Relaxed structures from a DFT study of the etch step (*Si)3SiF + CF3(g) → (*Si)2SiF(CF3) + *Si• (CF3• breaking the Si-Si back bond) on Si(111), with one F on each top Si atom

They can include metastable forms and reference structures, such as a clean host or a free molecule. Learned potentials proposed many of the starting structures, and made any amorphous part.

A slab (CF12H9Si54, net moment 1 μB), relaxed in r2SCAN+rVV10 with the first 27 atoms held:
76
Lattice="11.531 0 0 -5.7655 9.9861 0 0 0 27.5" pbc="T T F"
H 1.922 1.11 6
H 5.765 1.11 6
H 9.609 1.11 6
H 0 4.438 6
H 3.844 4.438 6
H 7.687 4.438 6
H -1.922 7.767 6
H 1.922 7.767 6
H 5.766 7.767 6
Si 1.922 1.11 7.495
Si 5.765 1.11 7.495
Si 9.609 1.11 7.495
Si 0 4.438 7.495
Si 3.844 4.438 7.495
Si 7.687 4.438 7.495
Si -1.922 7.767 7.495
Si 1.922 7.767 7.495
Si 5.766 7.767 7.495
Si 0 0 8.28
Si 3.844 0 8.28
Si 7.687 0 8.28
Si -1.922 3.329 8.28
Si 1.922 3.329 8.28
Si 5.766 3.329 8.28
Si -3.844 6.657 8.28
Si 0 6.657 8.28
Si 3.844 6.657 8.28
Si 0 -0.001 10.627
Si 3.844 0.004 10.631
Si 7.688 -0.001 10.627
Si -1.921 3.33 10.627
Si 1.926 3.326 10.63
Si 5.762 3.326 10.63
Si -3.842 6.656 10.627
Si -0.001 6.656 10.627
Si 3.844 6.658 10.627
Si 0.001 2.219 11.409
Si 3.845 2.219 11.437
Si 7.689 2.219 11.409
Si -1.921 5.547 11.417
Si 1.922 5.547 11.409
Si 5.768 5.547 11.409
Si -3.842 8.875 11.409
Si 0 8.875 11.409
Si 3.845 8.876 11.415
Si -0.002 2.22 13.762
Si 3.844 2.219 13.806
Si 7.691 2.22 13.762
Si -1.921 5.547 13.774
Si 1.919 5.549 13.761
Si 5.769 5.549 13.761
Si -3.843 8.873 13.762
Si 0.001 8.873 13.762
Si 3.844 8.876 13.77
Si 1.91 1.101 14.527
Si 5.78 1.101 14.526
Si 9.61 1.11 14.524
Si 0.003 4.436 14.527
Si 7.686 4.436 14.526
Si 3.845 4.453 14.526
Si -1.921 7.769 14.526
Si 1.922 7.766 14.524
Si 5.768 7.766 14.524
F 1.86 1.071 16.13
F 5.831 1.071 16.129
F 9.611 1.115 16.126
F 0.013 4.431 16.129
F 7.678 4.431 16.128
F 3.845 4.513 16.129
F -1.92 7.778 16.128
F 1.918 7.763 16.126
F 5.773 7.762 16.126
C 3.846 2.222 17.922
F 3.85 0.965 18.322
F 2.758 2.85 18.321
F 4.936 2.853 18.31

A slab (CF12H9Si54, net moment 1 μB), relaxed in r2SCAN+rVV10 with the first 27 atoms held:
76
Lattice="11.531 0 0 -5.7655 9.9861 0 0 0 27.5" pbc="T T F"
H 1.922 1.11 6
H 5.765 1.11 6
H 9.609 1.11 6
H 0 4.438 6
H 3.844 4.438 6
H 7.687 4.438 6
H -1.922 7.767 6
H 1.922 7.767 6
H 5.766 7.767 6
Si 1.922 1.11 7.495
Si 5.765 1.11 7.495
Si 9.609 1.11 7.495
Si 0 4.438 7.495
Si 3.844 4.438 7.495
Si 7.687 4.438 7.495
Si -1.922 7.767 7.495
Si 1.922 7.767 7.495
Si 5.766 7.767 7.495
Si 0 0 8.28
Si 3.844 0 8.28
Si 7.687 0 8.28
Si -1.922 3.329 8.28
Si 1.922 3.329 8.28
Si 5.766 3.329 8.28
Si -3.844 6.657 8.28
Si 0 6.657 8.28
Si 3.844 6.657 8.28
Si 0 0 10.628
Si 3.844 0 10.629
Si 7.688 0 10.628
Si -1.922 3.329 10.628
Si 1.923 3.328 10.629
Si 5.765 3.328 10.629
Si -3.842 6.657 10.627
Si 0 6.657 10.628
Si 3.844 6.657 10.628
Si 0 2.219 11.413
Si 3.844 2.219 11.418
Si 7.689 2.219 11.413
Si -1.921 5.547 11.416
Si 1.923 5.547 11.413
Si 5.767 5.548 11.411
Si -3.843 8.875 11.412
Si 0.001 8.876 11.413
Si 3.845 8.876 11.414
Si -0.001 2.219 13.767
Si 3.843 2.219 13.775
Si 7.688 2.22 13.768
Si -1.921 5.548 13.773
Si 1.922 5.548 13.768
Si 5.768 5.548 13.765
Si -3.843 8.875 13.766
Si 0.001 8.876 13.768
Si 3.844 8.876 13.769
Si 1.919 1.106 14.524
Si 5.769 1.108 14.525
Si 9.61 1.109 14.526
Si 0.002 4.437 14.528
Si 3.846 4.442 14.524
Si 7.688 4.438 14.528
Si -1.921 7.768 14.528
Si 1.923 7.766 14.527
Si 5.767 7.766 14.525
F 1.907 1.096 16.127
F 5.777 1.105 16.128
F 9.611 1.109 16.129
F 0.006 4.434 16.131
F 7.684 4.436 16.13
F 3.852 4.455 16.126
F -1.921 7.772 16.13
F 1.923 7.765 16.129
F 5.769 7.764 16.128
F 2.763 2.853 18.318
F 3.851 0.966 18.367
F 4.941 2.852 18.368
C 3.842 2.229 18.751

A slab (CF12H9Si54, net moment 1 μB), relaxed in r2SCAN+rVV10 with the first 27 atoms held:
76
Lattice="11.531 0 0 -5.7655 9.9861 0 0 0 27.5" pbc="T T F"
H 1.922 1.11 6
H 5.765 1.11 6
H 9.609 1.11 6
H 0 4.438 6
H 3.844 4.438 6
H 7.687 4.438 6
H -1.922 7.767 6
H 1.922 7.767 6
H 5.766 7.767 6
Si 1.922 1.11 7.495
Si 5.765 1.11 7.495
Si 9.609 1.11 7.495
Si 0 4.438 7.495
Si 3.844 4.438 7.495
Si 7.687 4.438 7.495
Si -1.922 7.767 7.495
Si 1.922 7.767 7.495
Si 5.766 7.767 7.495
Si 0 0 8.28
Si 3.844 0 8.28
Si 7.687 0 8.28
Si -1.922 3.329 8.28
Si 1.922 3.329 8.28
Si 5.766 3.329 8.28
Si -3.844 6.657 8.28
Si 0 6.657 8.28
Si 3.844 6.657 8.28
Si 0 0 10.629
Si 3.843 0.001 10.629
Si 7.689 0.001 10.629
Si 1.923 3.327 10.629
Si 5.766 3.328 10.63
Si 9.609 3.327 10.629
Si 0 6.657 10.623
Si 3.846 6.657 10.629
Si 7.686 6.657 10.629
Si 0.001 2.218 11.416
Si 3.845 2.219 11.42
Si 7.688 2.219 11.42
Si -1.92 5.548 11.406
Si 1.922 5.548 11.406
Si 5.766 5.546 11.42
Si -3.843 8.876 11.416
Si 0.001 8.875 11.406
Si 3.845 8.876 11.416
Si 0.001 2.218 13.771
Si 3.845 2.22 13.779
Si 7.687 2.22 13.779
Si -1.917 5.55 13.757
Si 5.766 5.546 13.779
Si 1.918 5.55 13.757
Si -3.843 8.876 13.771
Si 0.001 8.872 13.757
Si 3.845 8.877 13.771
Si 1.923 1.109 14.532
Si 5.767 1.098 14.524
Si 9.611 1.109 14.532
Si 0.001 4.439 14.522
Si 3.835 4.443 14.524
Si 7.698 4.443 14.524
Si -1.919 7.766 14.522
Si 1.922 7.766 14.522
Si 5.767 7.767 14.532
F 5.767 1.048 16.127
F 1.922 1.108 16.134
F 9.613 1.108 16.134
F 0.002 4.447 16.124
F 3.793 4.468 16.127
F 7.742 4.468 16.127
F -1.912 7.762 16.124
F 1.916 7.761 16.124
F 5.767 7.768 16.134
C 5.767 3.329 17.943
F 4.678 2.7 18.34
F 6.856 2.702 18.342
F 5.765 4.587 18.34

A slab (CF12H9Si54, net moment 1 μB), relaxed in r2SCAN+rVV10 with the first 27 atoms held:
76
Lattice="11.531 0 0 -5.7655 9.9861 0 0 0 27.5" pbc="T T F"
H 1.922 1.11 6
H 5.765 1.11 6
H 9.609 1.11 6
H 0 4.438 6
H 3.844 4.438 6
H 7.687 4.438 6
H -1.922 7.767 6
H 1.922 7.767 6
H 5.766 7.767 6
Si 1.922 1.11 7.495
Si 5.765 1.11 7.495
Si 9.609 1.11 7.495
Si 0 4.438 7.495
Si 3.844 4.438 7.495
Si 7.687 4.438 7.495
Si -1.922 7.767 7.495
Si 1.922 7.767 7.495
Si 5.766 7.767 7.495
Si 0 0 8.28
Si 3.844 0 8.28
Si 7.687 0 8.28
Si -1.922 3.329 8.28
Si 1.922 3.329 8.28
Si 5.766 3.329 8.28
Si -3.844 6.657 8.28
Si 0 6.657 8.28
Si 3.844 6.657 8.28
Si 7.704 0.003 10.63
Si 11.515 0.003 10.63
Si -1.921 3.335 10.629
Si 1.916 3.339 10.626
Si 5.772 3.339 10.627
Si 0.019 6.642 10.64
Si 7.67 6.641 10.64
Si -1.922 9.978 10.586
Si 3.844 6.661 10.651
Si 3.844 2.211 11.339
Si -0.001 2.224 11.416
Si 7.689 2.224 11.417
Si -1.921 5.554 11.42
Si -3.84 8.882 11.352
Si -0.002 8.883 11.352
Si 1.946 5.539 11.483
Si 5.743 5.539 11.485
Si 3.844 8.873 11.472
Si 3.846 2.188 13.646
Si -3.812 8.928 13.675
Si -0.03 8.929 13.675
Si -0.008 2.238 13.772
Si 7.698 2.24 13.772
Si -1.92 5.579 13.776
Si 1.929 5.553 13.872
Si 5.761 5.555 13.874
Si 3.844 8.869 13.855
Si 1.937 1.148 14.485
Si 9.61 1.124 14.549
Si 5.754 1.15 14.485
Si -1.92 7.817 14.49
Si 1.832 7.825 14.531
Si 5.857 7.827 14.533
Si -0.019 4.448 14.566
Si 7.71 4.45 14.567
Si 3.844 4.838 15.059
F 3.846 3.419 15.858
F 1.975 1.103 16.082
F 5.716 1.103 16.082
F -1.92 7.856 16.089
F 1.518 7.934 16.098
F 6.171 7.94 16.1
F 9.611 1.165 16.15
F -0.061 4.413 16.166
F 7.753 4.414 16.166
F 3.845 7.152 16.677
C 3.844 5.802 16.758
F 2.756 5.456 17.473
F 4.93 5.455 17.473

A slab (CF12H9Si54, net moment 1 μB), relaxed in r2SCAN+rVV10 with the first 27 atoms held:
76
Lattice="11.531 0 0 -5.7655 9.9861 0 0 0 27.5" pbc="T T F"
H 1.922 1.11 6
H 5.765 1.11 6
H 9.609 1.11 6
H 0 4.438 6
H 3.844 4.438 6
H 7.687 4.438 6
H -1.922 7.767 6
H 1.922 7.767 6
H 5.766 7.767 6
Si 1.922 1.11 7.495
Si 5.765 1.11 7.495
Si 9.609 1.11 7.495
Si 0 4.438 7.495
Si 3.844 4.438 7.495
Si 7.687 4.438 7.495
Si -1.922 7.767 7.495
Si 1.922 7.767 7.495
Si 5.766 7.767 7.495
Si 0 0 8.28
Si 3.844 0 8.28
Si 7.687 0 8.28
Si -1.922 3.329 8.28
Si 1.922 3.329 8.28
Si 5.766 3.329 8.28
Si -3.844 6.657 8.28
Si 0 6.657 8.28
Si 3.844 6.657 8.28
Si 3.849 0.023 10.64
Si 11.52 0.012 10.63
Si 5.759 3.318 10.627
Si 9.614 3.313 10.63
Si 0.023 6.649 10.64
Si -3.836 6.661 10.586
Si 3.832 6.657 10.627
Si 1.917 9.983 10.629
Si 1.919 3.326 10.651
Si 5.771 5.55 11.339
Si 7.684 2.215 11.417
Si -1.928 5.546 11.353
Si -3.847 8.87 11.352
Si -0.005 8.872 11.42
Si 3.839 8.875 11.416
Si 0.003 2.22 11.471
Si 3.84 2.242 11.486
Si 1.941 5.531 11.484
Si 5.794 5.562 13.644
Si -1.983 5.547 13.675
Si -3.873 8.823 13.675
Si 7.674 2.2 13.772
Si -0.027 8.859 13.776
Si 3.823 8.873 13.772
Si 0.006 2.223 13.855
Si 3.834 2.219 13.875
Si 1.921 5.539 13.873
Si 1.915 1.001 14.533
Si 9.597 1.101 14.549
Si 7.646 4.428 14.484
Si -0.096 4.486 14.531
Si -1.965 7.741 14.49
Si 5.739 7.734 14.484
Si 5.767 1.084 14.567
Si 1.903 7.778 14.566
Si 3.496 4.237 15.061
F 4.726 4.945 15.858
F 1.972 0.672 16.1
F 7.668 4.485 16.081
F -0.348 4.703 16.098
F -1.997 7.721 16.089
F 5.797 7.723 16.081
F 5.819 1.064 16.167
F 9.563 1.08 16.15
F 1.913 7.832 16.166
F 1.493 3.08 16.682
C 2.662 3.755 16.761
F 3.507 2.988 17.475
F 2.42 4.87 17.476

A slab (CF12H9Si54, net moment 1 μB), relaxed in r2SCAN+rVV10 with the first 27 atoms held:
76
Lattice="11.531 0 0 -5.7655 9.9861 0 0 0 27.5" pbc="T T F"
H 1.922 1.11 6
H 5.765 1.11 6
H 9.609 1.11 6
H 0 4.438 6
H 3.844 4.438 6
H 7.687 4.438 6
H -1.922 7.767 6
H 1.922 7.767 6
H 5.766 7.767 6
Si 1.922 1.11 7.495
Si 5.765 1.11 7.495
Si 9.609 1.11 7.495
Si 0 4.438 7.495
Si 3.844 4.438 7.495
Si 7.687 4.438 7.495
Si -1.922 7.767 7.495
Si 1.922 7.767 7.495
Si 5.766 7.767 7.495
Si 0 0 8.28
Si 3.844 0 8.28
Si 7.687 0 8.28
Si -1.922 3.329 8.28
Si 1.922 3.329 8.28
Si 5.766 3.329 8.28
Si -3.844 6.657 8.28
Si 0 6.657 8.28
Si 3.844 6.657 8.28
Si 7.704 0.003 10.63
Si 11.516 0.003 10.63
Si -1.921 3.335 10.63
Si 1.916 3.339 10.626
Si 5.772 3.339 10.627
Si 0.019 6.642 10.64
Si 7.669 6.642 10.641
Si -1.922 9.977 10.586
Si 3.844 6.661 10.651
Si 3.845 2.212 11.339
Si 0 2.224 11.416
Si 7.689 2.224 11.417
Si -1.921 5.554 11.42
Si -3.84 8.882 11.353
Si -0.002 8.883 11.352
Si 1.946 5.539 11.483
Si 5.743 5.54 11.486
Si 3.845 8.874 11.471
Si 3.846 2.186 13.645
Si -3.811 8.928 13.676
Si -0.03 8.93 13.675
Si -0.007 2.239 13.772
Si 7.698 2.24 13.772
Si -1.92 5.579 13.776
Si 1.928 5.555 13.871
Si 5.76 5.557 13.876
Si 3.845 8.87 13.855
Si 1.937 1.148 14.485
Si 9.611 1.125 14.549
Si 5.754 1.15 14.485
Si -1.919 7.816 14.491
Si 1.832 7.828 14.53
Si 5.857 7.827 14.533
Si -0.019 4.448 14.566
Si 7.709 4.45 14.567
Si 3.842 4.845 15.061
F 3.842 3.423 15.852
F 1.976 1.103 16.082
F 5.715 1.104 16.082
F -1.913 7.852 16.09
F 1.522 7.938 16.098
F 6.17 7.94 16.1
F 9.612 1.165 16.15
F -0.062 4.413 16.166
F 7.753 4.415 16.167
F 3.847 7.153 16.689
C 3.821 5.804 16.763
F 2.709 5.472 17.448
F 4.883 5.435 17.503

A slab (CF12H9Si54), relaxed in r2SCAN+rVV10 with the first 27 atoms held:
76
Lattice="11.531 0 0 -5.7655 9.9861 0 0 0 27.5" pbc="T T F"
H 1.922 1.11 6
H 5.766 1.11 6
H 9.609 1.11 6
H 0 4.438 6
H 3.844 4.438 6
H 7.687 4.438 6
H -1.922 7.767 6
H 1.922 7.767 6
H 5.766 7.767 6
Si 1.922 1.11 7.495
Si 5.766 1.11 7.495
Si 9.609 1.11 7.495
Si 0 4.438 7.495
Si 3.844 4.438 7.495
Si 7.687 4.438 7.495
Si -1.922 7.767 7.495
Si 1.922 7.767 7.495
Si 5.766 7.767 7.495
Si 0 0 8.28
Si 3.844 0 8.28
Si 7.687 0 8.28
Si -1.922 3.329 8.28
Si 1.922 3.329 8.28
Si 5.766 3.329 8.28
Si -3.844 6.658 8.28
Si 0 6.658 8.28
Si 3.844 6.658 8.28
Si -0.005 0.009 10.626
Si 3.846 0.008 10.627
Si -1.914 3.321 10.626
Si 1.926 3.332 10.64
Si 5.769 3.34 10.63
Si 7.671 6.643 10.618
Si 0.016 6.651 10.63
Si 3.854 6.651 10.632
Si 1.918 9.985 10.622
Si 0.006 2.222 11.442
Si 3.851 2.231 11.439
Si 7.685 2.219 11.407
Si -1.93 5.552 11.38
Si -3.85 8.868 11.376
Si -0.006 8.874 11.41
Si 3.838 8.876 11.401
Si 1.938 5.548 11.451
Si 5.754 5.544 11.483
Si -1.962 5.544 13.71
Si -3.863 8.841 13.705
Si 3.832 8.891 13.748
Si 0.026 2.238 13.806
Si 3.885 2.213 13.795
Si 7.699 2.216 13.754
Si 5.65 5.477 13.844
Si 1.923 5.574 13.813
Si -0.022 8.866 13.759
Si 1.925 1.062 14.539
Si 5.786 1.092 14.536
Si 9.619 1.12 14.529
Si 7.643 4.44 14.513
Si -0.054 4.481 14.536
Si -1.961 7.75 14.503
Si 1.904 7.797 14.536
Si 5.72 7.75 14.516
Si 3.463 4.237 14.986
F 2.259 3.486 15.863
F 1.937 0.851 16.12
F 5.817 1.073 16.135
F 9.592 1.097 16.129
F 7.82 4.388 16.102
F -0.208 4.567 16.123
F -1.971 7.744 16.102
F 1.915 7.837 16.135
F 5.78 7.949 16.1
C 4.273 4.712 16.718
F 5.422 5.417 16.711
F 4.526 3.572 17.389
F 3.387 5.427 17.434

A slab (CF12H9Si54, net moment 1 μB), relaxed in r2SCAN+rVV10 with the first 27 atoms held:
76
Lattice="11.531 0 0 -5.7655 9.9861 0 0 0 27.5" pbc="T T F"
H 1.922 1.11 6
H 5.765 1.11 6
H 9.609 1.11 6
H 0 4.438 6
H 3.844 4.438 6
H 7.687 4.438 6
H -1.922 7.767 6
H 1.922 7.767 6
H 5.766 7.767 6
Si 1.922 1.11 7.495
Si 5.765 1.11 7.495
Si 9.609 1.11 7.495
Si 0 4.438 7.495
Si 3.844 4.438 7.495
Si 7.687 4.438 7.495
Si -1.922 7.767 7.495
Si 1.922 7.767 7.495
Si 5.766 7.767 7.495
Si 0 0 8.28
Si 3.844 0 8.28
Si 7.687 0 8.28
Si -1.922 3.329 8.28
Si 1.922 3.329 8.28
Si 5.766 3.329 8.28
Si -3.844 6.657 8.28
Si 0 6.657 8.28
Si 3.844 6.657 8.28
Si 7.704 0.003 10.63
Si 11.515 0.003 10.63
Si -1.921 3.335 10.629
Si 1.916 3.339 10.626
Si 5.772 3.339 10.627
Si 0.019 6.642 10.64
Si 7.67 6.641 10.64
Si -1.922 9.977 10.586
Si 3.844 6.661 10.651
Si 3.844 2.211 11.339
Si -0.001 2.224 11.416
Si 7.689 2.224 11.417
Si -1.921 5.554 11.42
Si -3.84 8.882 11.352
Si -0.002 8.883 11.353
Si 1.946 5.539 11.483
Si 5.744 5.539 11.485
Si 3.844 8.873 11.472
Si 3.846 2.188 13.646
Si -3.812 8.928 13.675
Si -0.03 8.93 13.675
Si -0.008 2.238 13.772
Si 7.698 2.24 13.772
Si -1.92 5.579 13.776
Si 1.929 5.553 13.872
Si 5.761 5.555 13.874
Si 3.844 8.869 13.855
Si 1.937 1.149 14.485
Si 9.61 1.124 14.549
Si 5.754 1.151 14.485
Si -1.92 7.817 14.49
Si 1.832 7.825 14.531
Si 5.857 7.827 14.533
Si -0.019 4.448 14.566
Si 7.71 4.45 14.567
Si 3.844 4.838 15.059
F 3.846 3.419 15.858
F 1.975 1.103 16.082
F 5.716 1.103 16.082
F -1.92 7.856 16.089
F 1.518 7.934 16.098
F 6.17 7.94 16.1
F 9.611 1.165 16.15
F -0.061 4.413 16.166
F 7.754 4.414 16.166
F 3.845 7.151 16.678
C 3.844 5.802 16.758
F 2.757 5.455 17.474
F 4.931 5.454 17.473

A slab (CF12H9Si54, net moment 1 μB), relaxed in r2SCAN+rVV10 with the first 27 atoms held:
76
Lattice="11.531 0 0 -5.7655 9.9861 0 0 0 27.5" pbc="T T F"
H 1.922 1.11 6
H 5.765 1.11 6
H 9.609 1.11 6
H 0 4.438 6
H 3.844 4.438 6
H 7.687 4.438 6
H -1.922 7.767 6
H 1.922 7.767 6
H 5.766 7.767 6
Si 1.922 1.11 7.495
Si 5.765 1.11 7.495
Si 9.609 1.11 7.495
Si 0 4.438 7.495
Si 3.844 4.438 7.495
Si 7.687 4.438 7.495
Si -1.922 7.767 7.495
Si 1.922 7.767 7.495
Si 5.766 7.767 7.495
Si 0 0 8.28
Si 3.844 0 8.28
Si 7.687 0 8.28
Si -1.922 3.329 8.28
Si 1.922 3.329 8.28
Si 5.766 3.329 8.28
Si -3.844 6.657 8.28
Si 0 6.657 8.28
Si 3.844 6.657 8.28
Si 7.705 0.003 10.63
Si 11.516 0.002 10.631
Si -1.921 3.335 10.63
Si 1.916 3.338 10.626
Si 5.772 3.339 10.627
Si 0.018 6.642 10.64
Si 7.669 6.641 10.641
Si -1.922 9.977 10.586
Si 3.845 6.661 10.651
Si 3.845 2.21 11.338
Si 0 2.223 11.416
Si 7.69 2.224 11.416
Si -1.921 5.554 11.42
Si -3.84 8.881 11.354
Si -0.002 8.883 11.351
Si 1.945 5.538 11.48
Si 5.742 5.538 11.487
Si 3.845 8.873 11.472
Si 3.847 2.185 13.645
Si -3.811 8.925 13.678
Si -0.028 8.93 13.672
Si -0.007 2.237 13.772
Si 7.699 2.239 13.772
Si -1.92 5.579 13.776
Si 1.926 5.553 13.866
Si 5.76 5.554 13.878
Si 3.845 8.867 13.856
Si 1.938 1.146 14.485
Si 5.755 1.149 14.484
Si 9.611 1.123 14.549
Si -1.916 7.817 14.489
Si 1.832 7.824 14.528
Si 5.857 7.825 14.535
Si -0.019 4.447 14.565
Si 7.71 4.449 14.567
Si 3.836 4.845 15.059
F 3.829 3.423 15.851
F 1.978 1.103 16.082
F 5.717 1.102 16.081
F -1.903 7.858 16.088
F 1.52 7.931 16.095
F 6.168 7.934 16.103
F 9.612 1.164 16.15
F -0.056 4.413 16.165
F 7.757 4.413 16.167
F 3.846 7.15 16.696
C 3.806 5.801 16.763
F 2.685 5.477 17.437
F 4.857 5.418 17.512

A slab (CF12H9Si54, net moment 1 μB), relaxed in r2SCAN+rVV10 with the first 27 atoms held:
76
Lattice="11.531 0 0 -5.7655 9.9861 0 0 0 27.5" pbc="T T F"
H 1.922 1.11 6
H 5.765 1.11 6
H 9.609 1.11 6
H 0 4.438 6
H 3.844 4.438 6
H 7.687 4.438 6
H -1.922 7.767 6
H 1.922 7.767 6
H 5.766 7.767 6
Si 1.922 1.11 7.495
Si 5.765 1.11 7.495
Si 9.609 1.11 7.495
Si 0 4.438 7.495
Si 3.844 4.438 7.495
Si 7.687 4.438 7.495
Si -1.922 7.767 7.495
Si 1.922 7.767 7.495
Si 5.766 7.767 7.495
Si 0 0 8.28
Si 3.844 0 8.28
Si 7.687 0 8.28
Si -1.922 3.329 8.28
Si 1.922 3.329 8.28
Si 5.766 3.329 8.28
Si -3.844 6.657 8.28
Si 0 6.657 8.28
Si 3.844 6.657 8.28
Si 3.839 0.014 10.631
Si 7.693 0.009 10.626
Si 1.923 3.333 10.632
Si 5.764 3.328 10.642
Si 9.605 3.319 10.626
Si 0.008 6.652 10.611
Si 3.842 6.655 10.631
Si 7.674 6.651 10.632
Si -5.761 9.984 10.623
Si 0.003 2.216 11.405
Si 7.685 2.22 11.444
Si -1.913 5.548 11.372
Si 1.929 5.545 11.44
Si -3.839 8.872 11.411
Si 0.002 8.871 11.366
Si 3.848 8.877 11.403
Si 3.839 2.233 11.452
Si 5.75 5.542 11.45
Si -1.875 5.546 13.702
Si 0.02 8.843 13.693
Si -0.001 2.199 13.754
Si 3.82 2.198 13.82
Si 7.668 2.231 13.81
Si 1.942 5.544 13.792
Si 5.775 5.577 13.818
Si -3.818 8.86 13.764
Si 3.862 8.892 13.752
Si 5.767 1.04 14.529
Si 1.903 1.079 14.545
Si 9.603 1.116 14.531
Si 0.021 4.408 14.516
Si 7.751 4.472 14.531
Si -1.882 7.745 14.498
Si 1.954 7.778 14.51
Si 5.779 7.795 14.543
Si 4.33 4.159 15.029
F 5.514 3.466 15.937
F 5.761 0.824 16.113
F 1.86 1.053 16.144
F 9.634 1.097 16.131
F -0.129 4.377 16.107
F 7.926 4.583 16.116
F -1.86 7.738 16.098
F 5.766 7.825 16.144
F 1.891 7.948 16.098
F 2.287 5.406 16.622
C 3.407 4.663 16.688
F 3.08 3.523 17.328
F 4.274 5.339 17.461
